Relaxed structures from a DFT study of interstitial O in a stack of amorphous HfO2 and amorphous SiO2 between TiN(001) electrodes with 1.7 more O per nm²

They can include metastable forms and reference structures, such as a clean host or a free molecule. Learned potentials proposed many of the starting structures, and made any amorphous part.

A periodic cell (Hf35N65O123Si24Ti65), relaxed in r2SCAN:
312
Lattice="10.79 0 0 0 10.79 0 -0.2897 2.055 31.5144" pbc="T T T"
N 6.373 0.283 0.031
N 3.929 1.934 0.02
N 5.535 4.413 0.005
N 9.691 5.261 0.042
N 7.182 6.876 0.05
N 4.687 8.547 0.042
N 8.852 9.404 0.006
N 2.24 10.223 0.008
Ti 5.957 2.325 0.146
N 8.059 2.738 0.077
Ti 3.492 4.02 0.103
Ti 1.002 5.691 0.091
Ti 5.122 6.487 0.128
Ti 2.65 8.14 0.123
Ti 4.303 10.627 0.059
N 8.441 0.669 2.05
Ti 10.525 1.073 2.02
N 0.145 9.797 2.027
Ti 6.402 0.254 2.122
N 1.811 1.507 2.056
Ti 3.882 1.919 2.105
N 5.975 2.334 2.114
Ti 8.08 2.731 2.096
N 10.12 3.169 2.066
Ti 1.369 3.538 2.069
N 3.491 4.007 2.076
Ti 5.612 4.427 2.145
N 7.631 4.823 2.086
Ti 9.663 5.258 2.1
N 0.975 5.678 2.058
Ti 3.061 6.083 2.092
N 5.145 6.496 2.107
Ti 7.237 6.909 2.105
N 9.277 7.324 2.065
Ti 0.516 7.769 2.103
N 2.631 8.158 2.098
Ti 4.736 8.584 2.139
N 6.8 8.976 2.079
Ti 8.86 9.391 2.086
Ti 2.199 10.244 2.088
N 4.305 10.641 2.103
N 10.393 0.906 3.994
N 1.523 3.78 4.021
Ti 1.848 1.49 4.17
Ti 5.965 2.327 4.207
N 8.068 2.759 4.244
Ti 10.096 3.182 4.182
Ti 3.483 4.016 4.202
N 5.559 4.417 4.231
N 9.697 5.23 4.224
Ti 0.989 5.695 4.191
N 3.07 6.097 4.233
Ti 5.146 6.498 4.204
N 7.218 6.904 4.24
Ti 9.275 7.316 4.243
N 0.565 7.747 4.207
Ti 2.649 8.162 4.206
N 4.727 8.568 4.239
Ti 6.796 8.984 4.222
N 8.86 9.38 4.206
Ti 0.146 9.8 4.238
N 2.219 10.255 4.25
Ti 4.304 10.644 4.249
N 6.385 11.045 4.235
Ti 8.447 0.673 4.272
N 3.866 1.919 4.253
Ti 7.638 4.825 4.274
O 0.571 2.319 5.299
N 3.442 4.005 6.329
Ti 5.546 4.43 6.319
Ti 9.68 5.265 6.341
N 5.144 6.491 6.325
Ti 0.565 7.745 6.329
N 2.661 8.149 6.345
Ti 4.751 8.552 6.329
Ti 8.886 9.403 6.329
N 8.481 0.681 6.383
Ti 3.914 1.941 6.441
N 5.959 2.334 6.354
Ti 7.993 2.754 6.407
Ti 1.375 3.636 6.391
N 7.609 4.838 6.377
N 0.984 5.663 6.351
Ti 3.079 6.09 6.397
Ti 7.201 6.916 6.394
N 9.286 7.325 6.381
N 6.814 8.983 6.388
N 0.153 9.827 6.38
Ti 2.238 10.19 6.403
N 4.326 10.628 6.381
Ti 6.398 11.025 6.358
Ti 10.534 1.063 6.454
N 1.983 1.368 6.629
N 9.93 3.284 6.617
N 1.36 3.63 8.448
Ti 3.47 4.019 8.391
N 5.524 4.425 8.38
N 9.69 5.274 8.445
Ti 5.161 6.511 8.404
Ti 2.674 8.148 8.436
N 4.774 8.571 8.407
N 8.894 9.388 8.423
Ti 4.388 10.569 8.399
Ti 8.416 0.646 8.464
Ti 1.774 1.531 8.52
Ti 5.945 2.346 8.451
Ti 10.091 3.268 8.522
Ti 7.589 4.798 8.464
Ti 0.918 5.728 8.456
N 3.075 6.085 8.541
Ti 9.334 7.326 8.482
N 0.581 7.749 8.456
Ti 6.85 9.029 8.539
Ti 0.141 9.734 8.483
N 6.38 11.042 8.488
N 10.536 1.102 8.557
N 3.878 1.916 8.582
N 7.223 6.906 8.555
N 8.013 2.752 8.65
N 2.281 10.219 8.761
O 8.53 0.685 10.512
O 5.844 2.488 10.498
O 7.58 4.774 10.524
O 5.193 6.453 10.54
O 9.233 7.125 10.55
O 2.913 8.072 10.459
O 0.199 9.904 10.503
O 1.677 1.921 10.645
O 3.139 4.021 10.576
O 1.014 5.806 10.581
O 7.143 8.909 10.619
Hf 3.879 2.106 10.727
O 10.095 3.043 10.733
Hf 3.265 6.109 10.695
Hf 7.179 6.798 10.742
Hf 7.782 2.774 10.944
Hf 10.596 0.997 11.141
Hf 2.167 9.792 11.058
O 3.97 10.842 11.253
Hf 1.046 3.947 11.432
Hf 10.479 7.065 12.047
Hf 7.907 10.137 12.046
O 1.381 8.174 12.4
O 6.816 1.134 12.493
O 1.319 11.089 12.53
O 10.489 5.043 12.646
O 2.617 5.489 12.632
O 9.435 1.088 12.759
O 3.869 2.151 12.778
O 9.372 8.808 12.759
O 7.976 3.472 12.87
O 7.154 6.662 12.855
O 6.109 9.506 12.955
O 5.089 4.479 13.177
Hf 4.924 11.179 13.218
O 1.391 3.149 13.476
Hf 6.849 4.839 13.828
O 4.167 7.686 13.834
Hf 2.309 7.164 13.853
Hf 3.386 3.915 13.998
Hf 8.038 1.75 14.116
O 10.504 6.98 14.202
Hf 6.12 7.907 14.19
Hf 1.837 1.051 14.332
O 3.353 10.374 14.3
O 8.216 10.404 14.421
Hf 10.647 4.723 14.633
Hf 9.816 8.985 14.771
O 1.805 5.481 15.049
O 0.21 10.723 15.025
O 5.953 11.639 14.958
O 3.51 2.097 15.124
O 9.67 2.935 15.074
O 6.768 3.241 15.195
O 6.071 6.164 15.245
O 1.744 8.38 15.4
O 8.557 5.194 15.492
O 8 8.12 15.484
O 4.208 4.264 15.844
O 5.517 9.086 15.794
Hf 3.531 9.214 16.134
O 1.26 2.032 16.236
O 8.185 1.458 16.259
Hf 5.111 2.296 16.288
Hf 7.128 10.318 16.276
O 3.484 7.045 16.532
Hf 10.244 1.125 16.57
O 10.322 7.9 16.705
Hf 8.213 3.511 16.784
O -0.042 5.316 16.753
Hf 1.406 6.813 16.821
Hf 5.01 5.738 16.884
Hf 8.627 6.723 16.908
O 9.183 10.104 16.944
O 3.119 10.888 16.977
O 6.226 3.915 17.537
O 6.079 11.599 17.545
O 6.73 6.784 17.72
O 9.871 2.785 17.752
Hf 2.232 1.597 17.996
O 4.093 2.563 18.13
O 0.5 11.079 18.131
O 1.482 8.474 18.186
O 6.99 9.356 18.169
O 8.672 4.982 18.273
Hf 10.31 9.224 18.404
O 4.137 9 18.526
Hf 0.064 4.31 18.606
O 1.607 5.8 18.636
O 4.474 6.237 18.779
O 9.139 7.475 18.992
O 1.492 3.127 19.091
Hf 5.742 7.956 19.075
O 7.528 2.141 19.206
Hf 5.81 3.093 19.336
Hf 7.029 11.009 19.348
Hf 2.523 9.191 19.722
O 9.003 10.342 19.922
O 2.718 11.331 19.88
Hf 2.944 5.747 20.121
Hf 8.411 5.947 20.13
O 5.321 12.021 20.152
O 0.453 9.306 20.386
O 7.035 4.34 20.57
O 4.577 4.503 20.643
O 10.156 4.801 20.554
O 6.309 6.698 20.641
O 6.296 9.398 20.62
O 3.068 7.601 20.708
Si 3.912 11.715 20.901
Si 10.013 10.039 21.183
Si 5.882 5.256 21.294
O 1.723 5.141 21.582
O 4.128 10.266 21.64
O 3.73 2.156 21.929
O 10.574 11.331 21.935
Si 0.293 4.548 21.96
Si 5.676 9.83 22.046
O 8.413 6.241 22.052
O 0.375 2.976 22.287
O 9.292 9.072 22.268
O 6.519 11.144 22.508
O 5.753 5.214 22.885
Si 0.439 1.551 23.004
O 5.638 8.747 23.227
O 10.37 5.189 23.264
O 1.97 11.904 23.341
Si 3.359 1.906 23.517
O 6.561 2.806 23.504
Si 8.929 5.893 23.529
O 0.645 8.474 23.605
Si 9.817 8.653 23.759
Si 6.22 12.052 23.842
O 3.188 9.208 24.026
Si 6.412 4.322 24.087
O 4.617 11.867 24.127
O 7.879 4.955 24.347
O 9.129 7.301 24.291
O 3.19 3.211 24.446
O 10.484 12.218 24.429
Si 4.614 8.573 24.47
Si 1.757 8.894 24.711
O 4.333 7.014 24.791
O 9.536 9.82 24.831
O 7.088 11.478 25.033
O 5.41 4.277 25.361
O 1.237 10.223 25.45
Si -0.227 10.927 25.433
Si 3.859 3.932 25.759
O 1.96 7.671 25.758
O 5.138 9.204 25.865
Si 3.294 6.799 26.044
O 2.972 5.245 26.067
Si 7.158 11.584 26.657
O 7.871 2.214 26.933
O 10.243 11.363 26.918
O 3.771 3.129 27.141
O 7.866 10.211 27.136
O 5.624 11.735 27.172
O 4.006 7.38 27.389
Si 4.918 8.733 27.43
O 8.205 4.814 27.558
O 8.664 7.503 27.585
O 1.701 12.455 27.601
O 10.176 3.02 27.811
Si 8.574 3.272 27.951
Si 0.121 12.377 27.996
O 6.318 8.479 28.15
Si 7.908 8.887 28.098
Si 2.83 2.556 28.346
O 4.161 9.902 28.28
Si 8.526 6.126 28.496
Si 5 11.285 28.598
O 3.924 12.399 29.19
O 8.068 2.917 29.439
O 2.084 3.527 29.372
O 9.793 5.642 29.407
O 7.331 6.499 29.53
O 8.675 9.288 29.454
O -0.077 11.791 29.462
O 6.239 11.066 29.562
Ti 1.622 3.562 31.243
Ti 9.863 5.274 31.231
Ti 8.145 2.757 31.258
Ti 7.3 6.84 31.341
Ti 8.942 9.345 31.271
Ti -0.145 11.843 31.298
Ti 6.49 11.059 31.426
N 10.258 3.17 31.454
N 1.14 5.657 31.472
N 2.769 8.132 31.455
N 0.272 9.77 31.505

A periodic cell (Hf35N65O123Si24Ti65), relaxed in r2SCAN:
312
Lattice="10.79 0 0 0 10.79 0 -0.2897 2.055 31.5144" pbc="T T T"
N 6.383 0.283 0.029
N 3.931 1.93 0.021
N 5.533 4.411 0.001
N 9.691 5.285 0.034
N 7.178 6.875 0.043
N 4.68 8.543 0.045
N 8.853 9.411 0.016
N 2.244 10.214 0.021
Ti 5.97 2.313 0.147
N 8.06 2.731 0.074
Ti 3.497 4.007 0.106
Ti 1.001 5.696 0.111
Ti 5.111 6.494 0.127
Ti 2.643 8.122 0.126
Ti 4.301 10.613 0.065
N 1.82 1.483 2.037
Ti 6.413 0.255 2.131
N 8.469 0.682 2.086
Ti 10.555 1.074 2.051
Ti 3.873 1.889 2.102
N 5.976 2.331 2.112
Ti 8.084 2.739 2.097
N 10.123 3.164 2.065
Ti 1.382 3.505 2.072
N 3.493 3.987 2.078
Ti 5.598 4.418 2.138
N 7.611 4.82 2.062
Ti 9.636 5.254 2.069
N 0.97 5.658 2.089
Ti 3.057 6.059 2.102
N 5.134 6.493 2.107
Ti 7.23 6.931 2.098
N 9.267 7.352 2.051
Ti 0.5 7.773 2.114
N 2.63 8.151 2.101
Ti 4.737 8.583 2.143
N 6.798 8.985 2.079
Ti 8.863 9.421 2.089
N 0.149 9.817 2.053
Ti 2.21 10.255 2.091
N 4.312 10.632 2.108
N 1.603 3.417 4.025
N 9.481 5.412 4.041
Ti 1.006 5.704 4.147
N 10.532 1.106 4.23
N 3.906 1.905 4.246
Ti 5.985 2.315 4.202
N 8.073 2.754 4.244
Ti 10.103 3.107 4.166
Ti 3.496 3.984 4.193
N 5.552 4.413 4.227
N 3.037 6.069 4.247
Ti 5.116 6.503 4.215
N 7.193 6.922 4.228
N 0.569 7.734 4.223
Ti 2.644 8.156 4.238
N 4.73 8.567 4.242
Ti 6.802 9.005 4.22
N 8.867 9.408 4.213
Ti 0.157 9.824 4.221
N 2.233 10.221 4.25
Ti 4.305 10.628 4.238
N 6.392 11.051 4.242
Ti 8.463 0.685 4.307
Ti 1.835 1.473 4.297
Ti 7.603 4.828 4.258
Ti 9.268 7.351 4.254
O 0.145 4.406 5.252
N 3.45 4.003 6.331
Ti 5.546 4.419 6.319
N 5.149 6.495 6.334
Ti 0.575 7.764 6.347
Ti 4.758 8.566 6.334
Ti 8.879 9.395 6.345
N 8.45 0.666 6.392
Ti 10.535 1.069 6.4
N 1.809 1.528 6.392
Ti 3.884 1.938 6.421
N 5.957 2.326 6.354
Ti 8.004 2.747 6.401
Ti 1.395 3.576 6.403
N 7.633 4.831 6.371
Ti 9.671 5.263 6.364
Ti 3.099 6.094 6.422
Ti 7.203 6.907 6.391
N 9.295 7.307 6.38
N 2.667 8.169 6.36
N 6.815 8.983 6.395
N 0.161 9.813 6.398
Ti 2.235 10.227 6.428
N 4.31 10.639 6.37
Ti 6.381 11.028 6.352
N 9.99 2.991 6.633
N 1.103 5.844 6.571
Ti 5.926 2.345 8.442
Ti 3.474 4.035 8.397
N 5.529 4.419 8.382
N 9.694 5.245 8.414
Ti 5.186 6.511 8.409
Ti 2.688 8.179 8.442
N 4.782 8.585 8.418
N 8.892 9.384 8.426
Ti 4.376 10.581 8.387
Ti 8.425 0.629 8.458
Ti 1.753 1.539 8.46
Ti 10.095 3.213 8.53
N 1.362 3.616 8.454
Ti 7.598 4.772 8.463
Ti 0.928 5.723 8.503
Ti 9.335 7.333 8.478
N 0.583 7.774 8.471
Ti 0.137 9.754 8.501
N 6.37 11.039 8.48
N 10.534 1.074 8.603
N 3.864 1.916 8.552
N 8.005 2.733 8.646
N 3.092 6.095 8.569
N 7.233 6.903 8.557
Ti 6.834 9.034 8.557
N 2.273 10.233 8.73
O 5.831 2.474 10.486
O 7.583 4.76 10.514
O 5.211 6.452 10.543
O 2.925 8.074 10.474
O 0.203 9.88 10.511
O 8.514 11.469 10.511
O 1.67 1.918 10.622
O 3.139 4.024 10.583
O 1.03 5.815 10.609
O 9.249 7.109 10.55
O 7.152 8.902 10.617
Hf 3.851 2.091 10.698
O 10.093 3.039 10.724
Hf 3.288 6.114 10.717
Hf 7.2 6.786 10.741
Hf 7.765 2.752 10.947
Hf 10.596 0.993 11.112
Hf 2.165 9.785 11.073
O 3.964 10.839 11.244
Hf 1.046 3.936 11.433
Hf 7.91 10.139 12.047
Hf 10.487 7.064 12.055
O 1.389 8.174 12.421
O 6.818 1.143 12.491
O 1.318 11.093 12.523
O 10.494 5.041 12.65
O 9.435 1.091 12.744
O 2.632 5.493 12.652
O 3.892 2.159 12.753
O 9.377 8.813 12.755
O 7.979 3.475 12.865
O 7.168 6.666 12.855
O 6.111 9.514 12.95
O 5.103 4.485 13.156
Hf 4.924 11.19 13.212
O 1.413 3.134 13.452
Hf 6.854 4.843 13.825
O 4.177 7.694 13.822
Hf 2.326 7.164 13.87
Hf 3.402 3.905 13.97
Hf 8.049 1.757 14.11
O 10.473 6.979 14.207
Hf 6.128 7.915 14.186
Hf 1.83 1.056 14.325
O 3.35 10.376 14.29
O 8.218 10.408 14.418
Hf 10.627 4.752 14.641
Hf 9.813 8.991 14.768
O 0.202 10.733 15.024
O 5.954 11.639 14.954
O 3.515 2.091 15.101
O 9.671 2.947 15.071
O 1.777 5.493 15.063
O 6.767 3.243 15.19
O 6.065 6.169 15.236
O 1.736 8.393 15.4
O 8.547 5.201 15.494
O 7.998 8.13 15.489
O 4.206 4.264 15.824
O 5.514 9.091 15.789
Hf 3.529 9.227 16.128
O 1.262 2.038 16.233
O 8.185 1.465 16.252
Hf 5.107 2.296 16.279
Hf 7.127 10.324 16.272
O 3.478 7.05 16.512
Hf 10.244 1.134 16.57
O 10.318 7.921 16.706
Hf 8.206 3.515 16.784
O -0.072 5.349 16.768
Hf 1.396 6.828 16.825
Hf 5.003 5.739 16.871
Hf 8.63 6.73 16.914
O 9.175 10.122 16.958
O 3.123 10.902 16.97
O 6.218 3.919 17.529
O 6.078 11.604 17.54
O 9.87 2.796 17.747
O 6.723 6.786 17.713
Hf 2.229 1.606 17.994
O 4.09 2.57 18.122
O 0.5 11.087 18.132
O 1.477 8.482 18.193
O 6.981 9.359 18.165
O 8.658 4.984 18.278
Hf 10.306 9.237 18.409
O 4.129 9.005 18.52
Hf 0.055 4.321 18.61
O 1.6 5.806 18.633
O 4.462 6.241 18.765
O 9.137 7.478 18.992
O 1.489 3.138 19.087
Hf 5.733 7.956 19.066
O 7.526 2.144 19.195
Hf 5.808 3.096 19.328
Hf 7.025 11.011 19.343
Hf 2.522 9.197 19.727
O 8.998 10.346 19.927
O 2.716 11.339 19.875
Hf 2.939 5.749 20.116
Hf 8.402 5.951 20.13
O 5.319 12.024 20.148
O 0.452 9.321 20.392
O 7.028 4.34 20.568
O 4.57 4.505 20.634
O 10.148 4.804 20.556
O 6.3 6.696 20.632
O 6.289 9.398 20.613
O 3.071 7.602 20.705
Si 3.91 11.719 20.897
Si 10.007 10.046 21.189
Si 5.873 5.255 21.289
O 1.717 5.144 21.577
O 4.12 10.266 21.631
O 3.728 2.158 21.927
O 10.555 11.341 21.948
Si 0.287 4.554 21.962
Si 5.667 9.827 22.039
O 8.402 6.247 22.051
O 0.369 2.983 22.298
O 9.287 9.073 22.27
O 6.508 11.141 22.504
O 5.743 5.214 22.88
Si 0.431 1.557 23.014
O 5.629 8.741 23.218
O 10.363 5.2 23.263
O 1.965 11.905 23.336
Si 3.353 1.907 23.514
O 6.552 2.806 23.495
Si 8.919 5.899 23.528
O 0.637 8.467 23.608
Si 9.81 8.655 23.763
Si 6.212 12.052 23.837
O 3.18 9.199 24.019
Si 6.404 4.321 24.08
O 4.61 11.869 24.127
O 7.871 4.954 24.342
O 9.113 7.306 24.293
O 3.182 3.214 24.44
O 10.489 12.223 24.446
Si 4.607 8.566 24.463
Si 1.752 8.888 24.71
O 4.327 7.007 24.787
O 9.537 9.824 24.833
O 7.084 11.483 25.027
O 5.404 4.273 25.356
O 1.239 10.219 25.448
Si -0.224 10.925 25.444
Si 3.854 3.927 25.755
O 1.957 7.666 25.758
O 5.133 9.2 25.856
Si 3.292 6.794 26.043
O 2.97 5.24 26.072
Si 7.162 11.583 26.652
O 7.88 2.21 26.932
O 10.25 11.345 26.936
O 3.768 3.114 27.131
O 7.869 10.206 27.121
O 5.631 11.732 27.173
O 4.007 7.377 27.385
Si 4.921 8.729 27.423
O 8.22 4.809 27.56
O 8.676 7.5 27.59
O 1.704 12.434 27.612
O 10.189 3.011 27.805
Si 8.588 3.266 27.948
Si 0.125 12.364 28.015
O 6.324 8.471 28.134
Si 7.912 8.885 28.087
Si 2.835 2.541 28.342
O 4.168 9.897 28.277
Si 8.537 6.121 28.501
Si 5.007 11.279 28.598
O 3.931 12.393 29.19
O 8.089 2.909 29.439
O 2.091 3.519 29.365
O 9.797 5.638 29.42
O 8.672 9.3 29.443
O 7.332 6.492 29.525
O -0.076 11.805 29.488
O 6.242 11.06 29.567
Ti 1.616 3.577 31.225
Ti 9.87 5.251 31.245
Ti 8.154 2.767 31.256
Ti 7.276 6.85 31.33
Ti 8.947 9.355 31.256
Ti -0.131 11.847 31.338
Ti 6.5 11.069 31.432
N 10.265 3.184 31.478
N 1.146 5.625 31.47
N 2.765 8.13 31.467
N 0.275 9.769 31.502

A periodic cell (Hf35N65O123Si24Ti65), relaxed in r2SCAN:
312
Lattice="10.79 0 0 0 10.79 0 -0.2897 2.055 31.5144" pbc="T T T"
N 6.371 0.285 0.016
N 3.919 1.934 0.038
N 9.696 5.273 0.045
N 7.156 6.854 0.01
N 4.678 8.546 0.03
N 2.24 10.222 0.027
Ti 5.947 2.314 0.145
N 8.047 2.736 0.075
Ti 3.467 4.01 0.13
Ti 0.985 5.684 0.119
Ti 5.1 6.479 0.101
Ti 2.637 8.133 0.128
Ti 4.314 10.619 0.058
N 0.167 9.833 2.034
Ti 6.415 0.28 2.115
N 8.47 0.704 2.055
Ti 10.545 1.104 2.067
N 1.809 1.514 2.07
Ti 3.86 1.899 2.121
N 5.968 2.332 2.114
Ti 8.093 2.743 2.078
N 10.121 3.169 2.064
Ti 1.37 3.537 2.119
N 3.462 3.991 2.109
Ti 5.572 4.401 2.137
N 7.622 4.792 2.054
Ti 9.664 5.226 2.099
N 0.963 5.655 2.094
Ti 3.021 6.066 2.109
N 5.11 6.477 2.067
Ti 7.247 6.894 2.051
N 9.283 7.324 2.065
Ti 0.529 7.779 2.118
N 2.626 8.158 2.106
Ti 4.713 8.569 2.123
N 6.801 8.983 2.059
Ti 8.891 9.424 2.051
Ti 2.207 10.266 2.092
N 4.305 10.64 2.105
N 7.074 6.684 3.977
N 8.995 9.592 4.029
Ti 6.777 9.012 4.114
N 10.542 1.118 4.223
Ti 5.954 2.317 4.208
N 8.041 2.75 4.232
N 1.385 3.579 4.227
Ti 3.444 3.999 4.213
N 5.535 4.391 4.226
N 9.685 5.261 4.227
Ti 0.981 5.665 4.22
N 3.048 6.077 4.243
Ti 5.109 6.482 4.204
Ti 9.29 7.301 4.187
N 0.548 7.738 4.222
Ti 2.648 8.156 4.21
N 4.744 8.57 4.243
N 2.228 10.24 4.247
N 6.388 11.03 4.245
Ti 8.46 0.703 4.28
Ti 1.829 1.516 4.287
N 3.88 1.923 4.255
Ti 10.114 3.171 4.259
Ti 7.624 4.805 4.251
Ti 0.17 9.832 4.252
Ti 4.305 10.64 4.261
O 7.981 8.126 5.276
Ti 1.365 3.578 6.347
N 3.458 4.011 6.329
Ti 5.551 4.434 6.317
Ti 9.689 5.232 6.343
N 5.162 6.502 6.332
Ti 0.576 7.754 6.347
N 8.453 0.663 6.385
Ti 10.526 1.077 6.358
N 1.8 1.513 6.382
Ti 3.875 1.952 6.42
N 5.954 2.341 6.354
Ti 8.02 2.767 6.421
N 10.099 3.162 6.396
N 7.614 4.841 6.375
N 0.988 5.661 6.362
Ti 3.091 6.08 6.409
N 2.651 8.158 6.358
Ti 4.74 8.571 6.371
Ti 8.871 9.389 6.387
N 0.131 9.811 6.381
Ti 2.219 10.233 6.424
N 4.294 10.65 6.389
Ti 6.375 11.055 6.387
Ti 7.197 6.882 6.5
N 9.448 7.207 6.592
N 6.656 9.104 6.671
Ti 1.738 1.568 8.44
Ti 5.928 2.36 8.444
Ti 3.449 4.023 8.383
N 5.516 4.42 8.383
N 9.71 5.209 8.449
Ti 0.944 5.671 8.448
Ti 5.138 6.5 8.425
Ti 2.661 8.16 8.448
N 8.898 9.401 8.417
Ti 4.322 10.6 8.409
Ti 8.43 0.669 8.463
N 3.842 1.932 8.55
Ti 10.106 3.207 8.458
N 1.359 3.613 8.457
Ti 7.622 4.755 8.477
N 3.065 6.079 8.544
Ti 9.387 7.297 8.549
N 0.601 7.745 8.471
N 4.727 8.592 8.459
Ti 0.144 9.766 8.473
N 6.346 11.082 8.525
N 10.528 1.102 8.564
N 8.016 2.736 8.634
N 7.223 6.888 8.569
Ti 6.776 9.101 8.636
N 2.253 10.237 8.721
O 5.823 2.484 10.497
O 7.573 4.751 10.525
O 2.882 8.066 10.468
O 0.192 9.895 10.5
O 8.52 11.463 10.512
O 1.662 1.908 10.613
O 3.123 4.018 10.582
O 1.009 5.795 10.591
O 5.182 6.444 10.559
O 9.229 7.087 10.587
Hf 3.846 2.096 10.703
O 10.084 3.037 10.704
Hf 3.25 6.104 10.701
O 7.158 8.882 10.663
Hf 7.17 6.765 10.754
Hf 7.765 2.748 10.947
Hf 10.59 0.997 11.114
Hf 2.149 9.791 11.067
O 3.959 10.835 11.229
Hf 1.022 3.932 11.412
Hf 10.487 7.052 12.074
Hf 7.923 10.136 12.073
O 1.382 8.18 12.423
O 6.82 1.138 12.491
O 1.314 11.094 12.52
O 2.635 5.503 12.645
O 9.435 1.088 12.748
O 10.488 5.029 12.655
O 3.853 2.144 12.759
O 9.385 8.799 12.775
O 7.975 3.465 12.869
O 7.155 6.651 12.865
O 6.114 9.512 12.966
O 5.101 4.463 13.181
Hf 4.926 11.188 13.207
O 1.392 3.147 13.471
Hf 6.856 4.831 13.84
Hf 2.322 7.165 13.867
O 4.173 7.702 13.852
Hf 3.389 3.915 13.988
Hf 8.047 1.751 14.118
O 10.506 6.965 14.218
Hf 6.129 7.907 14.194
Hf 1.839 1.059 14.318
O 3.355 10.377 14.29
O 8.225 10.403 14.416
Hf -0.132 4.711 14.641
Hf 9.832 8.982 14.785
O 0.218 10.728 15.018
O 5.956 11.636 14.951
O 3.518 2.096 15.11
O 9.675 2.924 15.077
O 1.81 5.478 15.055
O 6.775 3.233 15.206
O 6.074 6.163 15.249
O 1.736 8.386 15.406
O 8.558 5.182 15.505
O 8.005 8.12 15.486
O 4.209 4.263 15.839
O 5.523 9.083 15.801
Hf 3.534 9.22 16.122
O 1.269 2.035 16.232
O 8.191 1.449 16.264
Hf 5.111 2.293 16.283
Hf 7.134 10.315 16.271
O 3.483 7.049 16.527
Hf 10.254 1.125 16.565
O 10.324 7.89 16.714
Hf 8.21 3.498 16.804
O -0.035 5.309 16.759
Hf 1.407 6.811 16.825
Hf 5.008 5.739 16.883
Hf 8.627 6.716 16.909
O 9.199 10.097 16.929
O 3.131 10.892 16.973
O 6.222 3.926 17.537
O 6.078 11.594 17.537
O 6.732 6.786 17.72
O 9.88 2.78 17.755
Hf 2.236 1.597 17.993
O 4.096 2.566 18.127
O 0.508 11.078 18.127
O 1.482 8.472 18.192
O 7.004 9.362 18.167
O 8.677 4.979 18.28
Hf 10.312 9.223 18.406
O 4.143 9.004 18.528
Hf 0.069 4.308 18.61
O 1.609 5.801 18.641
O 4.474 6.245 18.778
O 9.141 7.477 18.998
O 1.499 3.125 19.092
Hf 5.749 7.961 19.072
O 7.526 2.157 19.175
Hf 5.804 3.106 19.333
Hf 7.032 11.02 19.338
Hf 2.527 9.198 19.72
O 9.007 10.355 19.918
O 2.727 11.338 19.879
Hf 2.947 5.759 20.125
Hf 8.416 5.948 20.134
O 5.329 12.031 20.151
O 0.456 9.319 20.387
O 7.035 4.343 20.571
O 4.578 4.513 20.643
O 10.162 4.802 20.559
O 6.313 6.703 20.639
O 6.304 9.407 20.613
O 3.069 7.612 20.712
Si 3.92 11.721 20.901
Si 10.014 10.052 21.181
Si 5.884 5.263 21.295
O 1.729 5.152 21.586
O 4.137 10.273 21.638
O 3.738 2.162 21.93
O 10.569 11.347 21.935
Si 0.301 4.554 21.965
Si 5.686 9.836 22.04
O 8.417 6.246 22.054
O 0.399 2.983 22.296
O 9.294 9.083 22.267
O 6.529 11.149 22.504
O 5.756 5.22 22.885
Si 0.449 1.555 23.006
O 5.647 8.75 23.219
O 10.372 5.191 23.267
O 1.979 11.897 23.335
Si 3.366 1.904 23.518
O 6.566 2.812 23.501
Si 8.933 5.899 23.531
O 0.65 8.482 23.598
Si 9.823 8.662 23.756
Si 6.229 12.057 23.838
O 3.195 9.21 24.019
Si 6.415 4.327 24.086
O 4.627 11.867 24.125
O 7.881 4.963 24.349
O 9.135 7.309 24.289
O 10.499 12.223 24.434
O 3.192 3.202 24.455
Si 4.622 8.575 24.461
Si 1.764 8.898 24.704
O 4.34 7.016 24.781
O 9.546 9.827 24.832
O 7.099 11.486 25.029
O 5.413 4.277 25.359
O 1.248 10.224 25.449
Si -0.215 10.93 25.437
O 1.966 7.672 25.749
Si 3.862 3.933 25.761
O 5.147 9.206 25.855
Si 3.3 6.801 26.034
O 2.974 5.248 26.056
Si 7.166 11.589 26.654
O 7.881 2.216 26.937
O 10.258 11.361 26.925
O 7.873 10.214 27.13
O 3.78 3.145 27.153
O 5.63 11.741 27.163
O 4.013 7.382 27.378
Si 4.927 8.734 27.42
O 8.226 4.817 27.552
O 8.679 7.505 27.587
O 1.715 12.462 27.598
O 10.192 3.024 27.8
Si 8.591 3.276 27.948
Si 0.137 12.383 27.997
O 6.327 8.476 28.138
Si 7.915 8.887 28.089
O 4.17 9.903 28.27
Si 2.836 2.564 28.353
Si 8.542 6.125 28.497
Si 5.004 11.288 28.587
O 3.93 12.399 29.189
O 8.095 2.926 29.44
O 2.089 3.525 29.386
O 9.802 5.645 29.418
O 8.681 9.294 29.446
O 7.335 6.49 29.519
O 6.247 11.069 29.549
O -0.057 11.809 29.468
Ti 9.888 5.272 31.248
Ti 8.154 2.772 31.259
Ti 1.611 3.575 31.262
Ti 7.27 6.835 31.325
Ti 8.973 9.342 31.253
Ti -0.138 11.863 31.305
Ti 6.485 11.07 31.41
N 10.272 3.183 31.477
N 1.126 5.64 31.49
N 5.231 6.46 31.508
N 2.759 8.127 31.475
N 0.267 9.77 31.503
N 8.577 11.476 31.506
